Relaxed point defects in In5SnSb3Te (P1)

Each is one defect in a periodic cell, named by the atoms that it adds and removes. Nearby atoms may have rearranged, and its site needn't be the most stable one. Unless it was free, the lattice is the bulk crystal's, which may come from another functional.

One interstitial C atom (CIn25Sb15Sn5Te5, charge +2), loosely relaxed in r2SCAN+rVV10:
51
Lattice="-6.5504 -7.3141 7.314 -9.8226 7.3315 -0.0043 -6.5497 -7.3588 -7.3199" pbc="T T T"
In -6.75 -7.246 -7.175
In -10.082 -4.212 -5.844
Sn -11.483 -6.495 -5.194
Sn -14.815 0.685 -5.137
In -13.199 -1.472 -4.486
In -9.815 -8.567 -4.439
Sb -14.709 -3.733 -3.761
Sb -8.302 -3.576 -3.728
In -6.715 -5.825 -3.096
In -13.102 -5.954 -3.006
In -9.952 1.185 -3.036
Sb -14.878 -7.997 -2.235
Sb -8.252 -7.981 -2.155
Sb -11.698 -0.833 -2.163
Sb -5.037 -0.674 -2.241
In -16.387 -2.841 -1.716
In -13.093 -10.026 -1.491
In -9.922 -2.913 -1.52
In -3.346 -2.792 -1.476
Te -8.319 2.261 -0.86
Te -18.069 -5.011 -0.775
Te -5.084 -5.043 -0.781
Te -11.363 -5.28 -0.688
In -16.446 -7.323 0.016
In -6.572 0.077 0.036
In -13.225 0.051 0.089
In -9.513 -7.428 0.343
Sb -18.259 -9.414 0.502
Sb -14.715 -2.33 0.495
Sb -8.287 -2.099 0.627
Sb -11.476 -9.434 0.74
Sb -11.524 5.15 0.702
In -19.907 -4.425 1.423
In -13.141 -4.487 1.453
In -6.569 -4.101 1.55
In -9.925 2.942 1.469
Sn -14.812 -6.588 2.132
Sn -11.515 0.773 2.143
Sn -7.957 -6.332 2.543
In -16.477 -2.253 2.621
In -9.884 -1.367 2.841
In -13.205 -8.722 2.861
C -16.406 -0.276 3.484
Sb -11.542 -3.54 3.583
Sb -18.28 -3.988 3.712
Sb -4.885 -3.382 3.661
In -13.085 1.749 4.21
In -10.018 -5.743 4.44
Sb -15.011 -0.243 5.01
In -13.398 -2.684 5.591
Te -8.272 -4.909 6.593

One interstitial C atom (CIn25Sb15Sn5Te5), loosely relaxed in r2SCAN+rVV10:
51
Lattice="-6.5504 -7.3141 7.314 -9.8226 7.3315 -0.0043 -6.5497 -7.3588 -7.3199" pbc="T T T"
In -6.71 -7.267 -6.929
In -10.04 -4.238 -5.855
Sn -11.505 -6.48 -5.151
Sn -14.801 0.753 -4.945
In -9.872 -8.607 -4.459
In -13.197 -1.463 -4.458
Sb -14.747 -3.724 -3.752
Sb -8.256 -3.621 -3.707
In -13.152 -5.959 -2.977
In -9.855 1.125 -3.029
In -6.608 -5.794 -2.844
Sb -4.919 -0.627 -2.251
Sb -14.888 -8.056 -2.23
Sb -8.293 -7.971 -2.169
Sb -11.635 -0.875 -2.165
In -16.461 -2.859 -1.708
In -13.133 -10.142 -1.497
In -9.859 -2.936 -1.485
Te -18.123 -5.122 -0.869
Te -4.868 -4.819 -0.788
Te -8.257 2.204 -0.827
Te -11.401 -5.265 -0.664
In -16.452 -7.363 0.032
In -13.215 0.174 -0.025
In -6.496 -0.044 0.058
In -9.552 -7.453 0.347
Sb -14.742 -2.202 0.443
Sb -18.281 -9.447 0.526
Sb -11.621 5.154 0.606
Sb -11.478 -9.508 0.71
Sb -8.201 -2.233 0.686
In -19.853 -4.477 1.388
In -13.229 -4.404 1.431
In -9.956 3.007 1.426
In -6.499 -4.37 1.509
Sn -14.742 -6.641 2.112
Sn -11.516 0.802 2.078
Sn -8.069 -6.408 2.617
In -16.48 -2.272 2.58
In -9.874 -1.323 2.784
In -13.114 -8.768 2.897
Sb -11.703 -3.341 3.569
Sb -18.226 -4.106 3.678
Sb -4.9 -3.457 3.655
C -7.21 -7.948 3.934
In -13.254 1.523 4.131
In -10.187 -5.567 4.26
In -8.835 -9.034 5.153
Sb -15.273 -0.282 5.156
In -13.525 -2.596 5.636
Te -8.342 -4.982 6.565

One interstitial C atom (CIn25Sb15Sn5Te5, charge +1, atomic moments summing to 0.5 μB), loosely relaxed in r2SCAN+rVV10:
51
Lattice="-6.5504 -7.3141 7.314 -9.8226 7.3315 -0.0043 -6.5497 -7.3588 -7.3199" pbc="T T T"
In -6.724 -7.245 -7.157
In -10.078 -4.216 -5.845
Sn -11.485 -6.496 -5.184
Sn -14.832 0.707 -5.098
In -13.201 -1.452 -4.495
In -9.854 -8.604 -4.431
Sb -14.712 -3.723 -3.78
Sb -8.302 -3.591 -3.712
In -13.114 -5.948 -3.009
In -6.686 -5.819 -3.043
In -9.941 1.182 -3.03
Sb -14.878 -8.003 -2.229
Sb -8.265 -7.982 -2.165
Sb -11.69 -0.844 -2.175
Sb -5.038 -0.665 -2.218
In -16.399 -2.846 -1.734
In -13.101 -10.052 -1.491
In -9.905 -2.908 -1.5
In -3.305 -2.764 -1.501
Te -8.299 2.29 -0.872
Te -18.078 -5.024 -0.79
Te -5.027 -5.01 -0.759
Te -11.365 -5.279 -0.684
In -16.44 -7.324 0.025
In -6.577 0.087 0.041
In -13.2 0.046 0.083
In -9.512 -7.433 0.333
Sb -18.263 -9.414 0.502
Sb -14.693 -2.342 0.451
Sb -11.478 -9.444 0.739
Sb -8.292 -2.072 0.652
Sb -11.531 5.165 0.717
In -19.898 -4.433 1.425
In -9.924 2.946 1.442
In -13.136 -4.488 1.464
In -6.608 -4.132 1.524
Sn -14.798 -6.603 2.14
Sn -11.506 0.787 2.14
Sn -7.985 -6.325 2.524
In -16.435 -2.237 2.59
In -13.19 -8.739 2.882
In -9.914 -1.375 2.861
C -16.399 -0.28 3.447
Sb -11.568 -3.541 3.616
Sb -18.237 -3.971 3.688
Sb -4.914 -3.421 3.654
In -13.125 1.679 4.202
In -9.995 -5.759 4.384
Sb -15.068 -0.224 5.058
In -13.417 -2.613 5.572
Te -8.299 -4.909 6.611
